Relaxed point defects in BaGe4O9 (P321)

Each is one defect in a periodic cell, named by the atoms that it adds and removes. Nearby atoms may have rearranged, and its site needn't be the most stable one. Unless it was free, the lattice is the bulk crystal's, which may come from another functional.

B in place of one Ge atom (BBa6Ge23O54, charge -1), loosely relaxed in r2SCAN:
84
Lattice="0 0 -9.5087 5.8248 -10.0889 0 -5.8248 -10.0889 0" pbc="T T T"
Ba 3.876 -13.431 -9.48
Ge -5.814 -10.09 -9.506
Ge -0.101 -13.517 -8.932
O -0.073 -8.222 -8.895
O 1.387 -6.01 -8.857
O -1.312 -5.896 -8.92
O -0.151 -18.638 -8.387
O 4.574 -10.986 -8.423
O -4.393 -10.713 -8.39
O 0.039 -15.195 -8.1
O 2.694 -8.962 -8.097
O -3.272 -7.904 -8.051
O 0.556 -3.264 -8.044
O 1.363 -12.865 -7.913
O -1.314 -12.84 -7.717
Ge 1.02 -8.597 -7.572
Ge -2.072 -6.671 -7.544
Ge 1.232 -4.845 -7.536
O -2.882 -14.725 -7.163
O 0.19 -10.143 -7.228
Ge 3.75 -10.081 -7.16
Ge -4.641 -11.936 -7.116
Ge -4.771 -8.27 -7.124
O -2.945 -5.206 -7.015
Ge 1.108 -15.253 -6.714
B -2.147 -13.49 -6.692
Ge 1.002 -11.644 -6.694
O -3.139 -12.405 -6.281
O 2.708 -11.236 -6.269
O -1.25 -7.613 -6.304
O 0.006 -5.222 -6.304
O 0.64 -16.901 -6.153
O 1.431 -7.516 -6.245
O -4.39 -9.455 -5.871
O 4.586 -9.188 -5.886
O -0.068 -1.536 -5.882
O -1.421 -14.037 -5.531
O 1.274 -14.142 -5.366
O 0.112 -11.779 -5.195
Ge 0.039 -6.767 -5.227
Ba -1.916 -16.711 -4.838
Ba -1.973 -10.162 -4.793
Ge -5.814 -10.092 -4.769
Ba -1.923 -3.365 -4.829
Ge -0.143 -13.419 -4.36
O -1.259 -5.921 -4.164
O -0.073 -8.292 -4.128
O 1.368 -6.058 -4.137
O -0.167 -18.64 -3.661
O 4.581 -11.013 -3.649
O -4.412 -10.721 -3.639
O -0.23 -15 -3.308
O 2.668 -9.007 -3.29
O -3.279 -7.939 -3.311
O 0.563 -3.29 -3.335
O -1.369 -12.552 -3.207
O 1.261 -12.918 -3.1
Ge 0.999 -8.618 -2.775
Ge -2.127 -6.662 -2.822
Ge 1.08 -4.931 -2.826
O 2.786 -15.25 -2.468
Ge 1.019 -18.318 -2.393
Ge 3.724 -10.131 -2.372
O 2.807 -4.874 -2.405
Ge 1.01 -1.817 -2.399
O 0.188 -10.132 -2.279
Ge 1.04 -15.111 -2.06
Ge -2.147 -13.484 -1.934
Ge 0.964 -11.699 -1.85
O 0.588 -16.803 -1.538
O 2.677 -11.288 -1.456
O -1.295 -7.533 -1.537
O 1.382 -7.427 -1.524
O -0.063 -5.142 -1.507
O -3.343 -12.256 -1.423
O -4.437 -9.404 -1.116
O 4.562 -9.201 -1.123
O -0.179 -1.526 -1.129
O -1.348 -14.269 -0.589
O 1.286 -14.089 -0.645
O -0.125 -11.934 -0.474
Ge 0.02 -6.692 -0.451
Ba -1.906 -16.827 -0.029
Ba -1.974 -10.057 -0.016

B in place of one Ge atom (BBa6Ge23O54, charge +1), loosely relaxed in r2SCAN:
84
Lattice="0 0 -9.5087 5.8248 -10.0889 0 -5.8248 -10.0889 0" pbc="T T T"
Ge 0.042 -13.437 -9.045
O -0.095 -8.262 -8.879
O -1.272 -5.881 -8.876
O 1.406 -6.085 -8.838
O -0.193 -18.653 -8.491
O 4.59 -11.021 -8.492
O -4.397 -10.672 -8.527
O 2.672 -8.979 -8.104
O -3.307 -7.891 -8.13
O 0.851 -3.342 -8.129
O 1.241 -12.796 -7.808
O -0.46 -14.646 -7.646
Ge 1.013 -8.579 -7.561
Ge -2.166 -6.635 -7.58
Ge 1.32 -4.953 -7.491
O -1.951 -12.854 -7.343
Ge -4.592 -11.908 -7.293
Ge 1.006 -18.36 -7.229
O 2.692 -15.238 -7.222
Ge 3.783 -10.088 -7.237
O -2.789 -15.141 -7.008
O 0.198 -10.095 -7.041
B -1.747 -14.177 -6.731
Ge 1.012 -15.176 -6.639
Ge 1.065 -11.565 -6.554
O -2.908 -12.094 -6.528
O 0.452 -16.848 -6.403
O 2.791 -11.247 -6.265
O -1.354 -7.462 -6.259
O 1.38 -7.458 -6.261
O 0.069 -5.123 -6.25
O 4.664 -9.221 -5.982
O 0.093 -1.576 -5.963
O -4.351 -9.384 -5.944
O -1.346 -14.278 -5.39
O 1.332 -14.248 -5.197
Ge 0.017 -6.699 -5.213
O 0.142 -11.887 -5.108
Ge -5.731 -10.097 -4.855
Ba -1.791 -3.35 -4.901
Ba -1.911 -10.073 -4.81
Ba 3.87 -6.806 -4.797
Ge -0.113 -13.515 -4.234
O -0.095 -8.236 -4.138
O 1.389 -6.078 -4.088
O -1.224 -5.836 -4.104
O 4.63 -11.007 -3.763
O -0.126 -18.656 -3.733
O -4.35 -10.745 -3.742
O 2.662 -9.013 -3.375
O -3.254 -7.876 -3.352
O 0.62 -3.303 -3.34
O -0.265 -15.056 -3.156
O -1.383 -12.606 -3.203
O 1.224 -13.047 -2.894
Ge 1.016 -8.575 -2.823
Ge -2.099 -6.627 -2.799
Ge 1.093 -4.939 -2.79
Ge 1.044 -18.309 -2.459
Ge -4.786 -11.873 -2.46
Ge 3.774 -10.123 -2.488
O 2.826 -15.229 -2.355
O 0.178 -10.112 -2.376
O 2.795 -4.897 -2.238
Ge 1.077 -15.167 -2
Ge -2.185 -13.466 -1.897
Ge 1.009 -11.603 -1.901
O 2.726 -11.267 -1.561
O 0.628 -16.862 -1.506
O -1.303 -7.535 -1.514
O 1.388 -7.467 -1.505
O -0.058 -5.165 -1.479
O -3.338 -12.188 -1.447
O -4.446 -9.451 -1.236
O 4.549 -9.182 -1.213
O -0.205 -1.512 -1.237
O 1.284 -14.395 -0.398
O -1.417 -14.069 -0.418
O 0.015 -11.849 -0.438
Ge 0.02 -6.72 -0.426
Ba -2.019 -9.939 -0.178
Ge 5.808 -10.083 -0.109
Ba 3.861 -6.77 -0.136
Ba -1.844 -3.391 -0.102

B in place of one Ge atom (BBa6Ge23O54, charge +3), loosely relaxed in r2SCAN:
84
Lattice="0 0 -9.5087 5.8248 -10.0889 0 -5.8248 -10.0889 0" pbc="T T T"
Ge 0.075 -13.436 -9.077
O -0.009 -8.258 -8.911
O 1.422 -6.013 -8.896
O -1.249 -5.891 -8.884
O -0.177 -18.657 -8.488
O -4.334 -10.636 -8.543
O 4.817 -11.111 -8.277
O 0.714 -3.323 -8.191
O 2.71 -9.092 -8.122
O -3.286 -7.89 -8.122
O 1.288 -12.794 -7.853
O -0.479 -14.532 -7.572
Ge 1.06 -8.617 -7.573
Ge -2.152 -6.625 -7.579
Ge 1.266 -4.911 -7.542
Ge 0.739 -1.704 -7.462
Ge 1.026 -18.343 -7.231
O 2.7 -15.234 -7.222
O -2.239 -12.837 -7.235
Ge 3.784 -10.135 -7.161
O -2.809 -15.094 -7.093
O 0.212 -10.11 -7.062
B -1.747 -14.239 -6.674
Ge 1.023 -15.166 -6.641
Ge 1.064 -11.593 -6.573
O -3.237 -12.364 -6.502
O 0.426 -16.83 -6.448
O -1.306 -7.469 -6.285
O 1.433 -7.464 -6.295
O 0.074 -5.12 -6.268
O 2.781 -11.293 -6.215
O -4.38 -9.41 -5.96
O 4.646 -9.239 -5.928
O 0.051 -1.614 -5.851
O -1.423 -14.286 -5.34
O 1.3 -14.252 -5.19
O 0.025 -11.939 -5.214
Ge 0.06 -6.697 -5.242
Ge -5.737 -10.092 -4.812
Ba -1.901 -10.034 -4.818
Ba -1.871 -3.359 -4.77
Ba 3.896 -6.836 -4.734
Ge -0.126 -13.508 -4.219
O -0.043 -8.229 -4.163
O 1.419 -6.043 -4.125
O -1.189 -5.844 -4.137
O -0.086 -18.643 -3.731
O 4.67 -11.008 -3.682
O -4.331 -10.738 -3.729
O 2.692 -9.029 -3.353
O -3.2 -7.855 -3.407
O 0.608 -3.285 -3.319
O -1.363 -12.59 -3.172
O -0.263 -15.034 -3.126
O 1.262 -12.99 -2.963
Ge 1.042 -8.58 -2.828
Ge -2.051 -6.613 -2.816
Ge 1.114 -4.922 -2.805
Ge -4.706 -8.2 -2.501
O 2.848 -15.218 -2.394
Ge -4.778 -11.872 -2.44
O 0.188 -10.099 -2.385
Ge 3.771 -10.134 -2.435
O 2.805 -4.883 -2.23
Ge 1.103 -15.194 -2.016
Ge -2.179 -13.452 -1.872
Ge 1.017 -11.593 -1.917
O 0.673 -16.878 -1.524
O 2.726 -11.268 -1.506
O -1.283 -7.54 -1.526
O 1.415 -7.44 -1.536
O -0.081 -5.184 -1.534
O -3.336 -12.18 -1.424
O -4.383 -9.43 -1.277
O 4.555 -9.193 -1.163
O -0.169 -1.485 -1.178
O 0.02 -11.855 -0.463
Ge 0.044 -6.713 -0.451
O 1.286 -14.428 -0.41
O -1.439 -14.039 -0.363
Ge -5.751 -10.008 -0.15
Ba -1.962 -9.924 -0.208
Ba 3.88 -6.758 -0.155
Ba -1.88 -3.427 -0.145

B in place of one Ge atom (BBa6Ge23O54, atomic moments summing to 0.9 μB), loosely relaxed in r2SCAN:
84
Lattice="0 0 -9.5087 5.8248 -10.0889 0 -5.8248 -10.0889 0" pbc="T T T"
Ge -0.034 -13.561 -8.973
O -0.064 -8.221 -8.887
O 1.401 -6.008 -8.857
O -1.283 -5.884 -8.886
O -0.145 -18.637 -8.401
O 4.606 -10.996 -8.425
O -4.381 -10.716 -8.432
O 0.024 -15.196 -8.077
O 2.698 -8.981 -8.103
O -3.267 -7.886 -8.056
O 0.543 -3.276 -8.066
O 1.326 -12.884 -7.869
O -1.265 -12.959 -7.587
Ge 1.029 -8.607 -7.571
Ge -2.063 -6.665 -7.525
Ge 1.184 -4.863 -7.537
Ge -4.692 -11.92 -7.168
O 0.199 -10.154 -7.212
Ge 3.768 -10.089 -7.173
O -2.948 -14.735 -7.075
Ge -4.767 -8.268 -7.137
O -2.945 -5.201 -6.994
Ge 1.115 -15.265 -6.698
Ge 1.034 -11.63 -6.659
B -2.249 -13.526 -6.638
O -3.14 -12.361 -6.371
O 2.743 -11.26 -6.277
O -1.258 -7.614 -6.279
O -0.019 -5.226 -6.29
O 0.635 -16.91 -6.152
O 1.433 -7.518 -6.249
O -4.394 -9.47 -5.899
O 4.591 -9.199 -5.892
O -0.069 -1.554 -5.891
O -1.434 -13.98 -5.519
O 1.239 -14.148 -5.35
O 0.12 -11.771 -5.173
Ge 0.048 -6.775 -5.216
Ba -1.916 -16.797 -4.817
Ge -5.806 -10.104 -4.781
Ba -1.974 -10.119 -4.825
Ba -1.901 -3.383 -4.833
Ge -0.111 -13.384 -4.3
O -0.064 -8.298 -4.116
O 1.39 -6.064 -4.138
O -1.225 -5.917 -4.139
O -0.16 -18.651 -3.677
O 4.589 -11.023 -3.66
O -4.4 -10.732 -3.664
O -0.247 -14.978 -3.288
O 2.678 -9.018 -3.286
O -3.264 -7.935 -3.323
O 0.58 -3.302 -3.341
O -1.389 -12.557 -3.203
O 1.262 -12.9 -3.058
Ge 1.015 -8.62 -2.769
Ge -2.114 -6.66 -2.819
Ge 1.083 -4.944 -2.823
O 2.791 -15.245 -2.491
Ge 1.03 -18.32 -2.418
Ge 3.744 -10.145 -2.374
O 2.807 -4.883 -2.374
Ge 1.012 -1.817 -2.417
O 0.19 -10.122 -2.244
Ge 1.054 -15.132 -2.079
Ge -2.167 -13.482 -1.918
Ge 0.978 -11.672 -1.81
O 0.584 -16.81 -1.562
O -1.315 -7.524 -1.508
O 1.381 -7.425 -1.522
O -0.065 -5.147 -1.504
O -3.352 -12.244 -1.419
O 2.69 -11.281 -1.435
O -0.187 -1.511 -1.16
O -4.434 -9.4 -1.141
O 4.565 -9.195 -1.13
O 1.306 -14.13 -0.645
O -1.39 -14.225 -0.526
O -0.113 -11.939 -0.428
Ge 0.024 -6.691 -0.443
Ba -1.915 -16.852 -0.055
Ba -1.987 -9.955 -0.123
Ge -5.809 -10.08 -0.02
Ba -1.907 -3.349 -0.013

B in place of one Ge atom (BBa6Ge23O54, charge +2, atomic moments summing to 0.9 μB), loosely relaxed in r2SCAN:
84
Lattice="0 0 -9.5087 5.8248 -10.0889 0 -5.8248 -10.0889 0" pbc="T T T"
Ge 0.079 -13.433 -9.079
O -0.022 -8.266 -8.905
O 1.414 -6.027 -8.882
O -1.262 -5.897 -8.891
O -0.18 -18.654 -8.483
O -4.337 -10.639 -8.538
O 4.812 -11.11 -8.286
O 0.704 -3.335 -8.183
O 2.702 -9.1 -8.115
O -3.291 -7.885 -8.118
O 1.289 -12.781 -7.859
O -0.468 -14.535 -7.584
Ge 1.052 -8.613 -7.57
Ge -2.144 -6.629 -7.575
Ge 1.287 -4.915 -7.529
Ge 0.769 -1.721 -7.448
O -2.203 -12.827 -7.253
Ge 1.024 -18.347 -7.225
O 2.703 -15.235 -7.221
Ge 3.793 -10.138 -7.16
O -2.793 -15.119 -7.092
O 0.206 -10.112 -7.06
B -1.747 -14.239 -6.689
Ge 1.025 -15.167 -6.641
Ge 1.065 -11.588 -6.572
O -3.215 -12.37 -6.513
O 0.424 -16.827 -6.449
O -1.312 -7.476 -6.279
O 1.428 -7.473 -6.29
O 0.076 -5.129 -6.27
O 2.782 -11.292 -6.212
O -4.377 -9.394 -5.947
O 4.644 -9.23 -5.929
O 0.043 -1.602 -5.859
O -1.407 -14.292 -5.354
O 1.309 -14.245 -5.195
O 0.03 -11.934 -5.21
Ge 0.059 -6.7 -5.238
Ge -5.731 -10.09 -4.812
Ba -1.918 -10.029 -4.824
Ba 3.877 -6.832 -4.764
Ba -1.835 -3.359 -4.792
Ge -0.128 -13.51 -4.228
O -0.056 -8.234 -4.159
O 1.418 -6.054 -4.115
O -1.191 -5.841 -4.134
O -0.107 -18.638 -3.723
O 4.662 -11.006 -3.691
O -4.331 -10.722 -3.72
O -3.211 -7.847 -3.398
O 2.684 -9.028 -3.349
O 0.61 -3.289 -3.311
O -1.369 -12.595 -3.18
O -0.258 -15.035 -3.135
O 1.257 -12.989 -2.965
Ge 1.033 -8.568 -2.826
Ge -2.046 -6.615 -2.813
Ge 1.107 -4.932 -2.803
Ge -4.721 -8.202 -2.499
O 2.849 -15.218 -2.391
Ge -4.78 -11.861 -2.448
O 0.188 -10.099 -2.385
Ge 3.776 -10.131 -2.438
O 2.8 -4.882 -2.224
Ge 1.104 -15.192 -2.018
Ge -2.182 -13.451 -1.875
Ge 1.02 -11.59 -1.92
O 0.665 -16.87 -1.524
O 2.728 -11.269 -1.51
O -1.284 -7.548 -1.527
O 1.415 -7.446 -1.525
O -0.081 -5.187 -1.526
O -3.334 -12.174 -1.431
O -4.389 -9.411 -1.257
O 4.546 -9.193 -1.155
O -0.168 -1.48 -1.184
O 0.018 -11.854 -0.467
O 1.294 -14.418 -0.415
O -1.43 -14.043 -0.374
Ge 0.041 -6.72 -0.444
Ba -1.97 -9.915 -0.208
Ba -1.847 -3.427 -0.153
Ge -5.755 -10.013 -0.144
Ba 3.86 -6.762 -0.146

Si in place of one O atom (Ba6Ge24O53Si, charge -2), loosely relaxed in r2SCAN:
84
Lattice="0 0 -9.5087 5.8248 -10.0889 0 -5.8248 -10.0889 0" pbc="T T T"
Ge -0.018 -20.137 -9.504
Ba 3.849 -6.715 -9.458
Ba -1.968 -10.019 -9.445
Ge 0.026 -13.437 -9.073
O -1.453 -6.003 -9.026
O 0.001 -8.23 -8.863
O 1.289 -5.885 -8.797
O 4.482 -10.929 -8.517
O -0.13 -18.615 -8.378
O -4.451 -10.727 -8.427
O 0.128 -15.046 -8.154
O 0.319 -3.294 -8.167
O -1.279 -12.695 -7.983
O 1.413 -12.689 -8.033
O 2.735 -8.992 -7.999
O -3.229 -7.87 -8.034
Ge 1.076 -8.597 -7.525
Ge -2.011 -6.587 -7.46
Ge 1.205 -4.758 -7.35
O -2.65 -15.412 -7.318
Ge 0.958 -1.874 -7.194
O 2.8 -15.273 -7.074
O 0.178 -10.101 -7.141
Ge 3.843 -10.143 -7.064
Ge -4.727 -8.198 -7.141
Ge -2.017 -13.794 -6.769
Ge 1.031 -11.608 -6.704
Ge 1.03 -15.169 -6.626
O -0.335 -5.45 -6.525
O 0.601 -16.857 -6.177
O 2.68 -11.196 -6.163
O -1.389 -7.715 -6.212
O 1.368 -7.52 -6.174
O -0.442 -1.253 -6.112
O -4.423 -9.391 -5.862
O 4.511 -9.032 -5.841
O -0.754 -14.522 -5.657
Si -3.823 -13.205 -5.538
O 1.58 -14.011 -5.369
O -0.065 -11.932 -5.369
Ge -0.078 -6.789 -5.234
Ba -1.819 -3.32 -4.878
Ge -0.051 -20.06 -4.797
Ba -1.957 -10.085 -4.751
Ba 3.825 -6.714 -4.812
Ge 0.14 -13.465 -4.328
O -1.343 -5.916 -4.154
O 1.257 -5.943 -4.204
O -0.102 -8.245 -4.075
O 4.548 -10.908 -3.664
O -4.472 -10.715 -3.719
O -0.152 -18.558 -3.639
O -1.288 -12.722 -3.352
O 0.06 -15.029 -3.291
O 2.626 -8.921 -3.27
O 1.434 -12.664 -3.235
O -3.266 -7.924 -3.239
O 0.371 -3.245 -3.14
Ge 1.023 -4.889 -2.819
Ge 0.958 -8.522 -2.699
Ge -2.046 -6.7 -2.748
Ge -4.814 -11.827 -2.39
Ge 3.721 -10.026 -2.373
O 2.757 -4.839 -2.414
Ge 1.024 -18.319 -2.348
O 0.169 -10.077 -2.33
O -2.937 -5.245 -2.243
Ge -2.109 -13.483 -1.998
Ge 1.139 -15.242 -1.925
Ge 1.031 -11.588 -1.908
O -1.142 -7.655 -1.572
O -3.254 -12.175 -1.548
O 1.446 -7.362 -1.464
O -0.133 -5.208 -1.541
O 0.597 -16.859 -1.39
O 2.688 -11.143 -1.408
O 4.613 -9.101 -1.159
O -4.409 -9.454 -1.141
O -0.187 -1.457 -1.145
O -1.251 -14.275 -0.692
O 1.372 -13.973 -0.742
O -0.133 -11.897 -0.626
Ge 0.036 -6.669 -0.376
Ba -1.893 -3.367 -0.07

Si in place of one O atom (Ba6Ge24O53Si), loosely relaxed in r2SCAN:
84
Lattice="0 0 -9.5087 5.8248 -10.0889 0 -5.8248 -10.0889 0" pbc="T T T"
Ge -0.056 -13.371 -8.948
O 1.392 -6.024 -8.909
O -1.189 -5.898 -8.888
O -0.057 -8.3 -8.83
O -4.507 -10.566 -8.553
O -0.149 -18.533 -8.505
O 4.515 -10.928 -8.514
O 0.322 -3.262 -8.292
O -3.22 -7.927 -8.122
O 2.679 -8.952 -8.016
O -0.148 -14.932 -7.928
O 1.312 -12.674 -7.9
O -1.407 -12.426 -7.924
Ge 0.989 -4.811 -7.699
Ge -2.083 -6.654 -7.581
Ge 1.028 -8.554 -7.478
Ge -4.71 -11.917 -7.406
O 2.807 -15.267 -7.216
O -3.149 -14.488 -7.201
Ge 3.755 -10.113 -7.167
Ge -4.747 -8.31 -7.239
Si -2.608 -12.924 -6.958
O 0.212 -10.021 -6.867
Ge 1.084 -15.269 -6.73
Ge 1.02 -11.582 -6.56
O 0.635 -16.937 -6.282
O -1.253 -7.509 -6.282
O 1.44 -7.35 -6.265
O -0.048 -5.09 -6.3
O 2.735 -11.214 -6.17
O -4.292 -9.466 -5.976
O 4.699 -9.204 -5.983
O -0.045 -1.544 -6.041
O 1.398 -14.269 -5.315
O -1.28 -14.452 -5.201
O 0.012 -11.993 -5.192
Ge 0.054 -6.633 -5.227
Ge -5.698 -10.129 -4.891
Ba -1.854 -3.332 -4.898
Ba -1.836 -9.915 -4.799
Ba 3.96 -6.875 -4.818
Ge -2.806 -13.466 -4.676
Ge 0.053 -13.62 -4.244
O -1.243 -5.825 -4.155
O -0.025 -8.147 -4.111
O 1.424 -5.961 -4.145
O -0.013 -18.665 -3.758
O -4.31 -10.862 -3.807
O 4.676 -10.981 -3.744
O 2.717 -9.028 -3.411
O -3.162 -7.793 -3.346
O -1.461 -12.735 -3.248
O -0.068 -15.095 -3.099
O 1.339 -12.909 -3.088
O 0.292 -3.265 -3.067
Ge 1.077 -8.619 -2.833
Ge 1.045 -4.869 -2.822
Ge -1.944 -6.583 -2.721
O 0.198 -10.151 -2.52
Ge 3.813 -10.115 -2.459
Ge -4.675 -8.198 -2.483
Ge 0.958 -1.713 -2.414
O -2.914 -5.153 -2.24
O 2.633 -4.898 -2.008
Ge 1.167 -15.238 -1.856
Ge 1.024 -11.619 -1.936
Ge -2.259 -13.483 -1.813
O -0.191 -5.417 -1.667
O 2.716 -11.211 -1.539
O -1.303 -7.675 -1.473
O 1.441 -7.59 -1.46
O 0.725 -16.921 -1.398
O -3.4 -12.175 -1.415
O -4.443 -9.506 -1.322
O 4.522 -9.067 -1.222
O -0.317 -1.377 -1.243
O -0.065 -11.864 -0.577
O -1.364 -14.153 -0.486
O 1.302 -14.135 -0.503
Ge 0.047 -6.827 -0.455
Ba 3.866 -13.428 -0.146
Ba -2.018 -10.005 -0.115
Ge 5.749 -9.969 -0.11
Ba -1.924 -16.78 -0.04

Si in place of one O atom (Ba6Ge24O53Si, charge +2), loosely relaxed in r2SCAN:
84
Lattice="0 0 -9.5087 5.8248 -10.0889 0 -5.8248 -10.0889 0" pbc="T T T"
Ge 5.469 -10.083 -9.405
O -0.035 -8.222 -9.001
O 1.356 -5.984 -8.997
O -1.314 -5.898 -8.972
Ge -0.017 -13.498 -8.881
O -4.562 -10.537 -8.702
O -0.25 -18.589 -8.426
O 0.489 -3.269 -8.357
O 4.392 -11.08 -8.341
O 2.577 -9.028 -8.133
O -3.258 -7.944 -8.098
O -0.133 -15.08 -7.895
O 1.379 -12.834 -7.851
Ge -4.266 -12.017 -7.739
Ge 1.057 -4.846 -7.701
Ge 0.931 -8.565 -7.584
Ge -2.111 -6.644 -7.596
O -1.152 -12.525 -7.498
Ge -4.781 -8.302 -7.227
O 2.803 -15.301 -7.065
O -3.089 -14.79 -7.116
Ge 3.455 -10.192 -7.127
O 0.053 -10.062 -7.108
Ge 0.713 -11.691 -6.668
Ge 1.06 -15.297 -6.633
O -1.207 -7.537 -6.371
O 1.439 -7.386 -6.384
O -0.073 -5.101 -6.374
Ge -2.355 -13.341 -6.338
O 0.632 -16.989 -6.19
O 2.432 -11.213 -6.127
O -4.42 -9.546 -5.994
O 4.53 -9.362 -5.994
O 0.362 -1.819 -5.746
Ge 0.098 -6.645 -5.311
O -1.37 -14.301 -5.211
O 1.247 -14.258 -5.231
O -0.083 -11.889 -5.111
Ge 5.8 -10.117 -4.951
Ba -1.897 -16.886 -4.886
Ba -1.782 -9.845 -4.882
Ba 3.729 -13.472 -4.83
Si -4.282 -12.527 -4.74
O 1.488 -5.982 -4.262
O 0.046 -8.187 -4.212
O -1.166 -5.814 -4.219
Ge -0.094 -13.496 -4.148
O -0.033 -18.761 -3.772
O -4.124 -11.12 -3.791
O 4.698 -11.03 -3.751
O -3.179 -7.75 -3.59
O 0.869 -3.355 -3.547
O 2.756 -8.989 -3.367
O -0.198 -15.042 -3.053
O 1.321 -12.874 -3.063
O -1.368 -12.591 -3.056
Ge 1.085 -8.58 -2.855
Ge -2.018 -6.562 -2.888
Ge 1.171 -5.011 -2.844
Ge -4.607 -8.197 -2.63
Ge 3.803 -10.14 -2.477
O 2.848 -15.208 -2.44
O 0.232 -10.067 -2.338
O 2.822 -4.9 -2.211
Ge -4.513 -11.313 -2.016
Ge 1.133 -15.257 -1.926
Ge 1.011 -11.614 -1.873
Ge -2.145 -13.494 -1.779
O 1.395 -7.327 -1.657
O -0.122 -5.133 -1.659
O -4.104 -9.59 -1.634
O -1.301 -7.543 -1.616
O 0.793 -16.995 -1.505
O 2.746 -11.234 -1.533
O -3.292 -12.239 -1.17
O 4.593 -9.148 -1.209
O -0.234 -1.418 -1.211
O 1.283 -14.282 -0.489
Ge -0.002 -6.685 -0.548
O 0.016 -11.921 -0.449
O -1.449 -14.139 -0.315
Ba 3.836 -13.478 -0.101
Ba -1.955 -16.765 -0.046
Ba -1.822 -9.987 -0.046

Si in place of one O atom (Ba6Ge24O53Si, charge +4), loosely relaxed in r2SCAN:
84
Lattice="0 0 -9.5087 5.8248 -10.0889 0 -5.8248 -10.0889 0" pbc="T T T"
Ge -0.079 -13.352 -9.201
O 1.343 -5.97 -8.945
O -1.18 -5.804 -8.842
O -0.158 -8.284 -8.731
O 4.599 -10.961 -8.561
O -0.262 -18.623 -8.481
O -4.375 -10.679 -8.508
O -1.609 -13.043 -8.34
O -3.344 -7.7 -8.292
O 2.641 -8.997 -8.089
O 0.574 -3.296 -8.016
Ge -2.204 -6.513 -7.626
O 0.927 -13.283 -7.514
Ge 0.993 -8.734 -7.501
Ge 0.98 -4.974 -7.535
Ge 0.951 -17.981 -7.393
Ge -4.704 -11.858 -7.257
Ge 3.83 -10.066 -7.26
O 2.759 -15.088 -7.211
O 0.202 -10.302 -7.068
O 0.4 -16.237 -7.042
Ge -2.177 -13.606 -6.766
O 2.645 -4.97 -6.845
Si 1.197 -14.814 -6.689
Ge 1.11 -11.721 -6.514
O 2.845 -11.443 -6.538
O -3.164 -12.187 -6.335
O -0.227 -5.238 -6.271
O -1.654 -7.465 -6.175
O 1.199 -7.524 -6.247
O -0.041 -1.283 -6.034
O -0.808 -14.298 -5.879
O 4.481 -9.098 -5.937
O -4.475 -8.873 -5.94
O 1.567 -14.224 -5.204
Ge -0.133 -6.766 -5.201
O 0.313 -11.926 -4.977
Ge 0.046 -19.944 -4.896
Ge -3.353 -6.797 -4.891
Ba 3.779 -6.711 -4.871
Ba -1.687 -3.224 -4.914
Ba -1.881 -10.286 -4.704
Ge 0.043 -13.642 -4.274
O -0.233 -8.243 -4.083
O -1.611 -5.987 -4.141
O 1.189 -6.02 -4.127
O 4.679 -10.864 -3.793
O -4.378 -10.577 -3.829
O -0.147 -18.455 -3.729
O -1.626 -13.031 -3.726
O -0.039 -15.271 -3.409
O 2.615 -8.932 -3.389
O 0.605 -3.224 -3.342
O -3.304 -7.635 -3.172
Ge 0.948 -8.608 -2.833
Ge 0.951 -4.891 -2.816
O 0.997 -13.132 -2.689
Ge -4.767 -11.738 -2.546
Ge 3.783 -10.015 -2.546
O 0.152 -10.186 -2.434
Ge -2 -6.379 -2.411
Ge 0.913 -18.204 -2.335
Ge -2.264 -13.522 -2.17
O 2.723 -15.122 -2.124
O 2.566 -4.906 -2.097
Ge 0.904 -15.089 -1.866
Ge 1.091 -11.568 -1.866
O -3.165 -12.057 -1.731
O 2.819 -11.292 -1.722
O -0.374 -5.362 -1.717
O 1.299 -7.541 -1.476
O 0.484 -16.793 -1.36
O 4.607 -9.135 -1.262
O -1.405 -7.63 -1.334
O -4.42 -9.389 -1.222
O -0.093 -1.495 -1.229
O -1.015 -14.16 -1.091
Ge -0.011 -6.839 -0.36
O 0.345 -11.721 -0.259
O 1.223 -14.461 -0.178
Ba 3.766 -6.824 -0.188
Ge -5.796 -10.063 -0.11
Ba -2.031 -10.019 -0.054
Ba -1.9 -3.303 -0.078
